Relaxed structures from a DFT study of interstitial Li at the antiphase boundary on (110) in GaAs (F-43m); after sliding sideways from the ideal structure

They can include metastable forms, forms that only their symmetry keeps from distorting, and reference structures, such as a clean host or a free molecule. Many lattices were held, and may come from another functional. Learned potentials proposed many of the starting structures, and made any amorphous part.

A periodic cell with the fault and a point defect at one site (108 As, 108 Ga and 1 Li atoms, charge +1), relaxed in r2SCAN:
217
Lattice="0 11.3437 0 -12.0318 0 0 0 0 36.1827" pbc="T T T"
As -12.028 4.408 0.949
As -8.017 4.408 0.949
As -4.007 4.408 0.948
As -12.028 10.08 0.949
As -8.018 10.08 0.949
As -4.007 10.08 0.948
Ga -10.023 2.994 0.96
Ga -6.013 2.993 0.959
Ga -2.002 2.993 0.96
Ga -10.023 8.665 0.96
Ga -6.013 8.665 0.959
Ga -2.002 8.665 0.96
Ga -12.028 0.157 2.942
Ga -8.016 0.156 2.943
Ga -4.007 0.156 2.942
Ga -12.028 5.828 2.942
Ga -8.016 5.828 2.943
Ga -4.007 5.827 2.942
As -10.022 1.572 2.972
As -6.011 1.571 2.971
As -2.001 1.571 2.971
As -10.022 7.243 2.972
As -6.011 7.243 2.971
As -2.001 7.243 2.972
As -12.027 4.422 4.945
As -8.016 4.423 4.945
As -4.005 4.422 4.944
As -12.027 10.093 4.943
As -8.016 10.094 4.945
As -4.005 10.094 4.944
Ga -10.021 3.014 4.966
Ga -6.011 3.013 4.965
Ga -2 3.013 4.965
Ga -10.021 8.685 4.967
Ga -6.011 8.685 4.965
Ga -2 8.685 4.965
As -10.02 1.49 6.934
As -6.01 1.49 6.934
As -2 1.49 6.934
As -10.021 7.162 6.935
As -6.01 7.162 6.934
As -2 7.162 6.934
Ga -12.026 0.037 7.033
Ga -8.015 0.036 7.036
Ga -4.005 0.036 7.035
Ga -12.026 5.709 7.035
Ga -8.016 5.709 7.037
Ga -4.006 5.708 7.036
Ga -12.025 4.205 8.923
Ga -8.013 4.205 8.924
Ga -4.005 4.205 8.924
Ga -12.024 9.874 8.919
Ga -8.014 9.876 8.924
Ga -4.005 9.877 8.923
As -10.02 2.751 9.034
As -6.009 2.75 9.035
As -1.999 2.751 9.034
As -10.019 8.421 9.038
As -6.009 8.422 9.036
As -1.999 8.422 9.036
Ga -10.014 1.229 10.991
Ga -6.009 1.232 10.995
Ga -2.004 1.229 10.991
As -12.025 5.491 11.026
As -8.012 5.49 11.026
As -4.005 5.49 11.026
Ga -10.017 6.897 10.995
Ga -6.008 6.903 10.996
Ga -2 6.898 10.992
As -12.025 11.17 11.018
As -8.012 11.163 11.026
As -4.006 11.163 11.025
As -10.018 2.679 12.993
As -6.009 2.671 13.003
As -2.001 2.679 12.992
Ga -12.025 4.092 13.024
Ga -8.008 4.092 13.025
Ga -4.01 4.093 13.024
As -10.009 8.337 13.005
As -6.01 8.341 13.004
As -2.009 8.337 13.003
Ga -12.025 9.723 12.974
Ga -8.009 9.763 13.022
Ga -4.009 9.762 13.021
Ga -9.984 1.256 14.984
Ga -6.01 1.26 15.012
Ga -2.038 1.256 14.982
As -12.026 5.517 15.023
As -8.014 5.513 15.027
As -4.007 5.513 15.026
Ga -10.019 6.93 15.022
Ga -6.01 6.937 15.02
Ga -2.002 6.93 15.02
As -12.026 11.152 15
As -8.004 11.171 15.034
As -4.017 11.17 15.034
Li 0.001 1.249 17.038
As -9.987 2.695 17.041
As -6.012 2.66 17.041
As -2.036 2.696 17.04
Ga -12.027 4.147 17.04
Ga -7.968 4.135 17.042
Ga -4.055 4.135 17.041
As -10.008 8.336 17.043
As -6.011 8.342 17.042
As -2.015 8.335 17.042
Ga -12.027 9.711 17.044
Ga -8.01 9.767 17.042
Ga -4.012 9.767 17.042
As -8.005 11.171 19.049
As -4.018 11.172 19.049
Ga -9.985 1.257 19.099
Ga -6.012 1.262 19.072
Ga -2.038 1.257 19.1
As -12.029 5.515 19.058
As -8.015 5.513 19.057
As -4.009 5.513 19.056
Ga -10.021 6.929 19.063
Ga -6.012 6.938 19.065
Ga -2.005 6.929 19.062
As -12.028 11.154 19.083
As -10.021 2.679 21.09
As -6.012 2.67 21.082
As -2.004 2.679 21.09
Ga -12.028 4.091 21.058
Ga -8.011 4.093 21.06
Ga -4.014 4.093 21.059
As -10.013 8.337 21.079
As -6.012 8.342 21.081
As -2.013 8.337 21.078
Ga -12.029 9.724 21.109
Ga -8.013 9.764 21.062
Ga -4.012 9.764 21.062
Ga -10.018 1.23 23.092
Ga -6.014 1.231 23.089
Ga -2.009 1.229 23.092
As -12.028 5.491 23.055
As -8.016 5.49 23.058
As -4.01 5.49 23.058
Ga -10.021 6.898 23.089
Ga -6.013 6.903 23.088
Ga -2.005 6.897 23.088
As -12.029 11.171 23.064
As -8.017 11.162 23.059
As -4.01 11.162 23.059
As -6.012 2.749 25.05
As -10.024 2.751 25.05
As -2.001 2.751 25.049
As -10.023 8.421 25.047
As -6.012 8.421 25.048
As -2.001 8.421 25.047
Ga -12.029 4.207 25.159
Ga -8.017 4.203 25.16
Ga -4.008 4.204 25.159
Ga -12.028 9.876 25.163
Ga -8.017 9.874 25.161
Ga -4.007 9.874 25.16
Ga -8.019 0.035 27.048
Ga -4.006 0.034 27.049
Ga -12.029 5.708 27.049
Ga -8.019 5.707 27.048
Ga -4.006 5.706 27.048
Ga -12.028 0.037 27.051
As -2.002 1.489 27.15
As -10.024 7.162 27.15
As -6.013 7.16 27.15
As -2.002 7.162 27.149
As -10.023 1.49 27.151
As -6.012 1.488 27.15
Ga -10.023 3.013 29.12
Ga -6.014 3.012 29.119
Ga -2.002 3.012 29.12
As -12.029 4.422 29.14
As -8.018 4.422 29.14
As -4.008 4.42 29.14
Ga -10.024 8.685 29.12
Ga -6.014 8.684 29.118
Ga -2.003 8.684 29.119
As -12.029 10.093 29.141
As -8.018 10.094 29.14
As -4.008 10.092 29.14
Ga -12.029 0.155 31.143
Ga -8.019 0.155 31.142
Ga -4.009 0.155 31.142
As -10.024 1.57 31.114
As -6.013 1.571 31.114
As -2.003 1.57 31.114
Ga -12.029 5.826 31.143
Ga -8.019 5.827 31.142
Ga -4.009 5.826 31.142
As -10.024 7.242 31.114
As -6.013 7.243 31.113
As -2.003 7.242 31.114
Ga -10.024 2.991 33.128
Ga -6.013 2.993 33.126
Ga -2.003 2.992 33.127
As -12.029 4.408 33.137
As -8.019 4.407 33.137
As -4.008 4.407 33.136
Ga -10.024 8.663 33.127
Ga -6.013 8.664 33.126
Ga -2.002 8.663 33.126
As -12.029 10.079 33.137
As -8.019 10.079 33.137
As -4.008 10.079 33.136
Ga -12.029 0.156 35.135
Ga -8.018 0.156 35.133
Ga -4.008 0.156 35.133
As -10.023 1.572 35.136
As -6.013 1.573 35.134
As -2.002 1.573 35.135
Ga -12.029 5.828 35.134
Ga -8.017 5.828 35.133
Ga -4.008 5.828 35.133
As -10.023 7.244 35.135
As -6.013 7.245 35.134
As -2.002 7.245 35.135

A periodic cell with the fault and a point defect at one site (108 As, 108 Ga and 1 Li atoms, charge +1), relaxed in r2SCAN:
217
Lattice="0 11.3437 0 -12.0318 0 0 0 0 36.1827" pbc="T T T"
Li -10.026 0.159 0.942
As -7.985 10.059 0.95
As -0.036 10.06 0.949
Ga -10.025 3.047 0.961
Ga -6.009 2.991 0.964
Ga -2.008 2.992 0.963
As -8.005 4.421 0.952
As -4.009 4.414 0.952
As -0.011 4.422 0.951
Ga -10.026 8.61 0.963
Ga -5.966 8.622 0.964
Ga -2.053 8.621 0.963
As -4.009 10.097 0.952
Ga -7.982 0.155 2.994
Ga -4.01 0.151 2.969
Ga -0.038 0.156 2.993
As -10.025 1.6 3.01
As -6.002 1.586 2.985
As -2.017 1.587 2.984
Ga -8.018 5.827 2.96
Ga -4.01 5.82 2.961
Ga -0.001 5.829 2.959
As -10.025 7.243 2.994
As -6.013 7.244 2.992
As -2.007 7.244 2.992
Ga -6.012 3.016 5
Ga -2.011 3.018 4.999
Ga -10.026 3.052 5.042
As -8.012 4.435 4.965
As -4.012 4.432 4.968
As -0.009 4.434 4.963
Ga -10.026 8.688 4.996
Ga -6.011 8.687 4.997
Ga -2.012 8.688 4.997
As -8.019 10.095 4.977
As -4.011 10.102 4.969
As -0.002 10.095 4.975
As -10.028 1.494 6.965
As -6.014 1.5 6.961
As -2.008 1.501 6.96
As -10.028 7.172 6.958
As -6.015 7.171 6.958
As -2.007 7.171 6.958
Ga -8.016 0.045 7.076
Ga -4.01 0.044 7.073
Ga -0.007 0.045 7.073
Ga -8.021 5.718 7.073
Ga -4.01 5.715 7.072
Ga -0.002 5.716 7.07
Ga -8.022 4.215 8.961
Ga -4.01 4.215 8.962
Ga -0.003 4.215 8.961
Ga -8.023 9.885 8.964
Ga -4.01 9.886 8.962
Ga -0.001 9.887 8.962
As -10.028 2.762 9.063
As -6.016 2.762 9.062
As -2.006 2.76 9.062
As -10.029 8.432 9.06
As -6.016 8.433 9.06
As -2.005 8.432 9.061
Ga -10.028 1.237 11.033
Ga -6.017 1.238 11.03
Ga -2.007 1.237 11.033
Ga -10.028 6.91 11.032
Ga -6.017 6.91 11.03
Ga -2.006 6.91 11.032
As -8.023 5.501 11.051
As -4.012 5.502 11.052
As -0.001 5.501 11.052
As -8.023 11.172 11.053
As -4.012 11.172 11.052
As -0.002 11.173 11.052
As -10.027 2.681 13.025
As -6.016 2.679 13.025
As -2.007 2.681 13.026
As -10.027 8.352 13.025
As -6.017 8.351 13.024
As -2.007 8.352 13.025
Ga -8.021 4.096 13.055
Ga -4.012 4.096 13.055
Ga -0.001 4.095 13.055
Ga -8.021 9.767 13.056
Ga -4.012 9.767 13.056
Ga -0.001 9.767 13.056
Ga -10.027 1.259 15.039
Ga -6.017 1.258 15.039
Ga -2.006 1.259 15.039
As -8.022 5.515 15.048
As -4.011 5.515 15.049
As -0.001 5.515 15.048
Ga -10.028 6.931 15.039
Ga -6.017 6.93 15.039
Ga -2.006 6.931 15.04
As -8.023 11.187 15.049
As -4.011 11.187 15.049
As -0.001 11.187 15.049
As -10.027 2.677 17.046
As -6.017 2.677 17.046
As -2.006 2.677 17.046
Ga -8.022 4.094 17.047
Ga -4.011 4.094 17.047
Ga -0.001 4.094 17.047
As -10.027 8.349 17.046
As -6.017 8.349 17.046
As -2.006 8.35 17.046
Ga -8.022 9.766 17.047
Ga -4.011 9.766 17.047
Ga 0 9.766 17.047
As -8.022 5.514 19.043
As -4.011 5.513 19.043
As -0.001 5.513 19.044
As -8.022 11.186 19.043
As -4.012 11.186 19.043
As -0.001 11.185 19.044
Ga -10.027 1.257 19.055
Ga -6.017 1.257 19.055
Ga -2.006 1.257 19.055
Ga -10.027 6.928 19.055
Ga -6.016 6.929 19.055
Ga -2.006 6.928 19.055
Ga -8.022 4.093 21.038
Ga -4.013 4.093 21.038
Ga -0.002 4.092 21.038
Ga -8.022 9.765 21.038
Ga -4.012 9.765 21.038
Ga -0.001 9.763 21.038
As -10.027 2.678 21.066
As -6.017 2.678 21.066
As -2.007 2.677 21.066
As -10.027 8.349 21.067
As -6.017 8.349 21.066
As -2.007 8.349 21.066
As -8.022 5.498 23.04
As -4.012 5.497 23.04
As -0.001 5.498 23.039
As -8.022 11.169 23.039
As -4.012 11.169 23.04
As -0.001 11.17 23.039
Ga -10.027 1.234 23.061
Ga -6.017 1.235 23.061
Ga -2.007 1.234 23.062
Ga -10.027 6.906 23.062
Ga -6.017 6.907 23.061
Ga -2.007 6.906 23.062
As -10.027 2.758 25.028
As -6.016 2.758 25.029
As -2.006 2.757 25.029
As -10.027 8.43 25.029
As -6.016 8.43 25.029
As -2.006 8.429 25.029
Ga -8.021 4.211 25.132
Ga -4.011 4.211 25.132
Ga -0.001 4.211 25.131
Ga -8.021 9.883 25.132
Ga -4.011 9.883 25.132
Ga -0.001 9.883 25.13
Ga -8.021 0.043 27.019
Ga -4.011 0.043 27.02
Ga -0.001 0.043 27.018
Ga -8.021 5.715 27.019
Ga -4.011 5.715 27.019
Ga 0 5.716 27.019
As -10.027 1.497 27.129
As -6.016 1.497 27.13
As -2.006 1.498 27.131
As -10.027 7.169 27.131
As -6.016 7.169 27.13
As -2.006 7.169 27.131
Ga -10.026 3.024 29.083
Ga -6.016 3.019 29.088
Ga -2.006 3.021 29.089
As -8.02 4.43 29.12
As -4.012 4.429 29.12
As -0.001 4.43 29.12
Ga -10.025 8.692 29.09
Ga -6.015 8.69 29.09
Ga -2.006 8.692 29.09
As -8.02 10.101 29.119
As -4.011 10.1 29.12
As 0.001 10.101 29.118
Ga -8.014 0.162 31.113
Ga -4.008 0.159 31.116
Ga -0.003 0.162 31.111
As -10.024 1.573 31.085
As -6.012 1.578 31.094
As -2.006 1.578 31.094
Ga -8.018 5.835 31.115
Ga -4.009 5.831 31.117
Ga 0 5.835 31.115
As -10.025 7.25 31.095
As -6.012 7.25 31.096
As -2.006 7.249 31.094
Ga -10.024 3.033 33.052
Ga -6.008 2.993 33.1
Ga -2.008 2.992 33.1
As -8.008 4.419 33.123
As -4.008 4.414 33.121
As -0.008 4.418 33.122
Ga -10.025 8.664 33.104
Ga -6.008 8.664 33.104
Ga -2.009 8.663 33.103
As -8.017 10.077 33.111
As -4.008 10.084 33.12
As 0 10.077 33.11
Ga -7.981 0.156 35.088
Ga -4.009 0.15 35.116
Ga -0.038 0.155 35.086
As -10.025 1.605 35.091
As -6.001 1.587 35.127
As -2.017 1.587 35.127
Ga -8.016 5.827 35.125
Ga -4.008 5.818 35.124
Ga 0.001 5.827 35.124
As -10.023 7.242 35.117
As -6.011 7.244 35.12
As -2.005 7.244 35.118

A periodic cell with the fault and a point defect at one site (108 As, 108 Ga and 1 Li atoms, charge +1), relaxed in r2SCAN:
217
Lattice="0 11.3437 0 -12.0318 0 0 0 0 36.1827" pbc="T T T"
As -12.03 4.413 0.948
As -8.019 4.413 0.948
As -4.01 4.413 0.948
As -12.03 10.085 0.948
As -8.019 10.085 0.948
As -4.01 10.085 0.948
Ga -10.025 2.999 0.959
Ga -6.014 2.998 0.958
Ga -2.005 2.999 0.959
Ga -10.024 8.67 0.958
Ga -6.014 8.669 0.959
Ga -2.004 8.67 0.959
Ga -12.03 0.162 2.941
Ga -8.019 0.161 2.941
Ga -4.009 0.161 2.942
Ga -12.03 5.834 2.942
Ga -8.019 5.832 2.943
Ga -4.009 5.833 2.942
As -10.024 1.577 2.971
As -6.014 1.576 2.97
As -2.004 1.577 2.971
As -10.024 7.248 2.97
As -6.014 7.248 2.971
As -2.004 7.249 2.971
As -12.03 4.428 4.945
As -8.019 4.427 4.946
As -4.009 4.428 4.945
As -12.03 10.1 4.943
As -8.019 10.1 4.944
As -4.009 10.1 4.945
Ga -10.024 3.019 4.966
Ga -6.013 3.018 4.965
Ga -2.004 3.019 4.965
Ga -10.025 8.692 4.963
Ga -6.014 8.69 4.965
Ga -2.003 8.692 4.965
As -10.025 1.496 6.935
As -6.013 1.496 6.935
As -2.004 1.497 6.935
As -10.024 7.167 6.929
As -6.014 7.169 6.935
As -2.003 7.169 6.935
Ga -8.019 0.043 7.036
Ga -4.009 0.042 7.037
Ga 0.001 0.043 7.034
Ga -8.018 5.714 7.037
Ga -4.009 5.716 7.035
Ga 0.001 5.714 7.037
Ga -8.018 4.21 8.926
Ga -4.009 4.215 8.924
Ga 0.001 4.21 8.926
Ga -8.017 9.882 8.924
Ga -4.009 9.885 8.927
Ga -0.002 9.882 8.922
As -10.025 2.757 9.036
As -6.012 2.758 9.035
As -2.006 2.758 9.035
As -10.025 8.429 9.027
As -6.013 8.428 9.037
As -2.005 8.428 9.038
Ga -10.026 1.234 10.993
Ga -6.012 1.241 10.995
Ga -2.008 1.24 10.996
As -8.017 5.495 11.031
As -4.01 5.496 11.03
As -0.002 5.494 11.031
Ga -10.026 6.894 10.971
Ga -6.014 6.908 10.998
Ga -2.006 6.907 10.998
As -8.016 11.175 11.022
As -4.01 11.168 11.032
As -0.004 11.174 11.021
As -10.026 8.394 12.941
As -10.027 2.673 13.002
As -6.016 2.678 13.007
As -2.005 2.679 13.007
Ga -12.027 4.089 13.027
Ga -8.026 4.089 13.027
Ga -4.011 4.096 13.029
As -6.018 8.344 13.008
As -2.003 8.344 13.007
Ga -8 9.788 13.025
Ga -4.01 9.759 13.027
Ga -0.021 9.788 13.025
Ga -10.028 7.01 14.915
Ga -6.014 1.244 15
Ga -2.011 1.243 15
Ga -10.028 1.266 15.012
As -12.029 5.514 15.043
As -8.027 5.514 15.042
As -4.011 5.515 15.032
Ga -6.012 6.943 15.029
Ga -2.011 6.944 15.029
As -12.029 11.185 15.042
As -8.028 11.185 15.042
As -4.012 11.171 15.031
As -5.962 2.63 17.042
As -2.063 2.629 17.042
As -10.028 2.683 17.042
Ga -7.922 4.026 17.043
Ga -0.102 4.025 17.043
Ga -4.013 4.125 17.042
Li -10.028 5.542 17.048
As -10.028 8.345 17.044
As -6.014 8.351 17.043
As -2.012 8.351 17.043
Ga -8.012 9.769 17.042
Ga -4.013 9.776 17.043
Ga -0.013 9.769 17.043
As -12.03 5.513 19.044
As -8.026 5.514 19.044
As -12.03 11.183 19.043
As -8.028 11.185 19.043
Ga -6.014 1.245 19.085
Ga -2.011 1.244 19.085
Ga -10.029 1.264 19.071
As -4.013 5.515 19.052
Ga -6.013 6.944 19.058
Ga -2.012 6.944 19.057
As -4.013 11.172 19.055
Ga -10.028 7.011 19.174
As -10.029 2.672 21.081
As -6.019 2.679 21.078
As -2.008 2.678 21.078
Ga -12.029 4.087 21.058
Ga -8.029 4.089 21.059
Ga -4.013 4.097 21.055
As -6.021 8.344 21.078
As -2.008 8.343 21.078
As -10.029 8.396 21.145
Ga -8.003 9.788 21.059
Ga -4.014 9.76 21.059
Ga -0.025 9.787 21.061
Ga -10.029 1.233 23.09
Ga -6.016 1.241 23.089
Ga -2.013 1.24 23.089
As -8.021 5.494 23.053
As -4.014 5.495 23.054
As -0.005 5.494 23.053
Ga -10.029 6.894 23.113
Ga -6.018 6.907 23.088
Ga -2.009 6.906 23.087
As -8.02 11.174 23.063
As -4.014 11.168 23.053
As -0.008 11.175 23.062
As -10.03 2.755 25.047
As -6.016 2.758 25.049
As -2.009 2.758 25.049
As -6.017 8.427 25.047
As -2.008 8.426 25.046
As -10.03 8.428 25.056
Ga -8.024 4.208 25.158
Ga -4.012 4.214 25.16
Ga -0.003 4.211 25.158
Ga -8.021 9.881 25.161
Ga -4.012 9.883 25.156
Ga -0.006 9.883 25.16
Ga -8.023 0.042 27.048
Ga -4.012 0.041 27.046
Ga -0.002 0.041 27.05
Ga -8.023 5.714 27.046
Ga -4.011 5.716 27.048
Ga -0.002 5.713 27.049
As -10.029 1.495 27.149
As -6.017 1.495 27.149
As -2.007 1.495 27.15
As -6.018 7.167 27.149
As -2.006 7.169 27.15
As -10.028 7.167 27.155
Ga -10.026 3.019 29.118
Ga -6.016 3.017 29.118
Ga -2.007 3.019 29.119
As -8.021 4.426 29.138
As -4.012 4.428 29.139
As -0.001 4.427 29.14
Ga -10.027 8.691 29.122
Ga -6.017 8.689 29.119
Ga -2.007 8.692 29.119
As -8.022 10.1 29.14
As -4.013 10.099 29.139
As -0.001 10.1 29.141
Ga -8.021 0.16 31.142
Ga -4.011 0.16 31.142
Ga 0 0.162 31.143
As -10.026 1.576 31.113
As -6.016 1.576 31.113
As -2.006 1.576 31.113
Ga -8.02 5.831 31.141
Ga -4.011 5.832 31.142
Ga 0 5.833 31.142
As -10.026 7.247 31.114
As -6.016 7.248 31.114
As -2.006 7.248 31.113
Ga -10.026 2.997 33.126
Ga -6.015 2.998 33.126
Ga -2.004 2.997 33.126
As -8.021 4.413 33.135
As -4.009 4.413 33.136
As 0.001 4.413 33.136
Ga -10.026 8.668 33.127
Ga -6.015 8.67 33.126
Ga -2.004 8.668 33.126
As -8.021 10.084 33.136
As -4.009 10.084 33.136
As 0.001 10.085 33.137
Ga -8.02 0.161 35.133
Ga -4.01 0.161 35.133
Ga 0.001 0.162 35.134
As -10.025 1.577 35.135
As -6.015 1.578 35.133
As -2.004 1.577 35.134
Ga -8.02 5.833 35.133
Ga -4.01 5.833 35.133
Ga 0.001 5.833 35.134
As -10.025 7.249 35.134
As -6.015 7.249 35.133
As -2.004 7.249 35.134

A periodic cell with the fault and a point defect at one site (108 As, 108 Ga and 1 Li atoms, charge +1), relaxed in r2SCAN:
217
Lattice="0 11.3437 0 -12.0318 0 0 0 0 36.1827" pbc="T T T"
Ga -10.027 2.918 0.843
As -12.028 4.415 0.949
As -8.026 4.415 0.95
As -4.012 4.411 0.94
Ga -10.027 8.664 0.943
Ga -6.012 8.683 0.933
Ga -2.009 8.683 0.933
As -4.011 10.098 0.939
Ga -6.013 2.984 0.961
Ga -2.01 2.984 0.96
As -12.028 10.088 0.95
As -8.026 10.087 0.951
Ga -8.013 0.161 2.949
Ga -4.013 0.153 2.948
Ga -0.011 0.162 2.949
Ga -4.013 5.803 2.948
Ga -7.923 5.904 2.948
Ga -0.103 5.905 2.948
As -10.028 1.586 2.976
As -6.013 1.576 2.977
As -2.012 1.577 2.976
Li -10.031 4.398 2.96
As -10.029 7.248 2.976
As -5.962 7.298 2.977
As -2.064 7.299 2.977
Ga -6.016 3.01 4.977
Ga -2.013 3.01 4.977
As -12.029 4.43 4.951
As -8.031 4.431 4.953
As -4.014 4.431 4.963
Ga -10.029 8.686 4.997
Ga -6.015 8.708 5.007
Ga -2.011 8.709 5.007
As -12.028 10.105 4.954
As -8.03 10.105 4.953
As -4.013 10.117 4.965
Ga -10.029 2.938 5.097
As -10.031 1.447 7.018
As -6.02 1.507 6.952
As -2.01 1.508 6.953
As -10.031 7.174 6.959
As -6.02 7.171 6.953
As -2.009 7.171 6.952
Ga -7.997 0.019 7.07
Ga -0.034 0.02 7.07
Ga -4.014 0.053 7.067
Ga -8.031 5.719 7.068
Ga -4.014 5.716 7.065
Ga 0 5.717 7.066
Ga -8.02 4.213 8.958
Ga -4.013 4.216 8.957
Ga -0.008 4.216 8.959
Ga -8.019 9.875 8.968
Ga -4.014 9.888 8.955
Ga -0.012 9.878 8.969
As -10.03 2.765 9.08
As -6.018 2.76 9.058
As -2.009 2.76 9.06
As -10.032 8.432 9.062
As -6.015 8.424 9.06
As -2.014 8.424 9.061
Ga -10.029 1.234 11.044
Ga -6.017 1.237 11.031
Ga -2.01 1.236 11.032
As -8.024 5.5 11.048
As -0.003 5.501 11.05
Ga -10.029 6.909 11.034
Ga -6.016 6.906 11.033
Ga -2.012 6.906 11.035
As -4.014 11.169 11.049
As -4.014 5.495 11.052
As -8.022 11.171 11.052
As -0.004 11.171 11.053
As -10.029 2.68 13.031
As -6.02 2.677 13.025
As -2.009 2.677 13.026
As -6.019 8.35 13.025
As -10.029 8.352 13.026
As -2.009 8.35 13.026
Ga -8.023 4.095 13.055
Ga -4.014 4.092 13.058
Ga -0.004 4.093 13.056
Ga -8.023 9.766 13.057
Ga -4.014 9.766 13.056
Ga -0.004 9.765 13.058
Ga -10.029 1.257 15.044
Ga -6.019 1.258 15.041
Ga -2.006 1.257 15.042
As -8.024 5.514 15.048
As -4.013 5.514 15.049
As -0.003 5.513 15.048
Ga -10.03 6.93 15.041
Ga -6.018 6.929 15.041
Ga -2.007 6.93 15.042
As -8.024 11.185 15.05
As -4.013 11.186 15.049
As -0.002 11.184 15.051
As -10.028 2.677 17.049
As -6.017 2.677 17.047
As -2.007 2.677 17.048
Ga -8.023 4.094 17.049
Ga -4.012 4.094 17.049
Ga -0.002 4.093 17.05
As -10.028 8.348 17.047
As -6.017 8.349 17.047
As -2.007 8.349 17.048
Ga -8.023 9.765 17.05
Ga -4.012 9.766 17.049
Ga -0.002 9.764 17.051
As -8.021 5.513 19.045
As -4.011 5.513 19.045
As 0 5.512 19.046
As -8.022 11.185 19.045
As -4.012 11.185 19.045
As -0.001 11.184 19.046
Ga -10.027 1.256 19.059
Ga -6.017 1.257 19.058
Ga -2.006 1.257 19.058
Ga -10.027 6.928 19.058
Ga -6.016 6.929 19.058
Ga -2.006 6.928 19.058
Ga -12.031 4.092 21.043
Ga -8.019 4.093 21.041
Ga -4.01 4.092 21.042
Ga -8.019 9.764 21.041
Ga -4.009 9.765 21.041
Ga 0.001 9.764 21.043
As -10.024 2.677 21.069
As -6.014 2.677 21.069
As -2.004 2.677 21.069
As -10.024 8.349 21.068
As -6.014 8.349 21.068
As -2.004 8.349 21.068
As -12.029 5.497 23.043
As -8.019 5.498 23.042
As -4.008 5.498 23.042
As -12.029 11.169 23.043
As -8.019 11.169 23.042
As -4.009 11.17 23.042
Ga -10.024 1.234 23.065
Ga -6.014 1.235 23.066
Ga -2.003 1.234 23.066
Ga -10.024 6.907 23.065
Ga -6.014 6.907 23.065
Ga -2.003 6.906 23.065
As -10.023 2.758 25.031
As -6.012 2.758 25.032
As -2.001 2.757 25.033
As -10.023 8.429 25.033
As -6.012 8.429 25.032
As -2.001 8.429 25.032
Ga -12.028 4.212 25.138
Ga -8.018 4.212 25.135
Ga -4.007 4.211 25.135
Ga -12.028 9.883 25.137
Ga -8.018 9.882 25.136
Ga -4.006 9.883 25.136
Ga -12.027 0.043 27.025
Ga -8.016 0.043 27.023
Ga -4.006 0.043 27.024
Ga -12.027 5.715 27.026
Ga -8.016 5.715 27.024
Ga -4.006 5.714 27.023
As -10.022 1.497 27.131
As -6.011 1.496 27.133
As -2.001 1.496 27.134
As -10.021 7.169 27.135
As -6.01 7.169 27.133
As -2.001 7.169 27.134
Ga -10.022 3.021 29.088
Ga -6.011 3.018 29.094
Ga -2.002 3.018 29.094
As -12.028 4.428 29.125
As -8.015 4.429 29.124
As -4.006 4.427 29.122
Ga -10.022 8.693 29.094
Ga -6.01 8.691 29.094
Ga -2.002 8.692 29.094
As -12.028 10.1 29.124
As -8.015 10.1 29.123
As -4.006 10.102 29.124
Ga -8.014 0.162 31.118
Ga -4.007 0.16 31.122
Ga 0.001 0.162 31.119
As -10.022 1.575 31.088
As -6.011 1.579 31.1
As -2.002 1.578 31.1
Ga -12.029 5.835 31.12
Ga -8.016 5.835 31.12
Ga -4.006 5.829 31.118
As -10.023 7.249 31.097
As -6.009 7.248 31.097
As -2.004 7.247 31.097
Ga -10.024 3.009 33.077
Ga -6.012 2.998 33.106
Ga -2.003 2.997 33.106
As -8.016 4.416 33.125
As -4.007 4.415 33.125
As 0.001 4.416 33.126
Ga -10.024 8.669 33.1
Ga -6.009 8.664 33.103
Ga -2.006 8.663 33.103
As -8.014 10.078 33.116
As -4.007 10.086 33.127
As -0.002 10.078 33.116
Ga -7.999 0.137 35.114
Ga -0.021 0.138 35.114
Ga -4.01 0.167 35.117
As -10.026 1.532 35.057
As -6.018 1.583 35.125
As -2.003 1.584 35.125
Ga -12.026 5.838 35.116
Ga -8.025 5.838 35.116
Ga -4.01 5.83 35.119
As -6.015 7.248 35.125
As -2.004 7.248 35.125
As -10.025 7.254 35.12
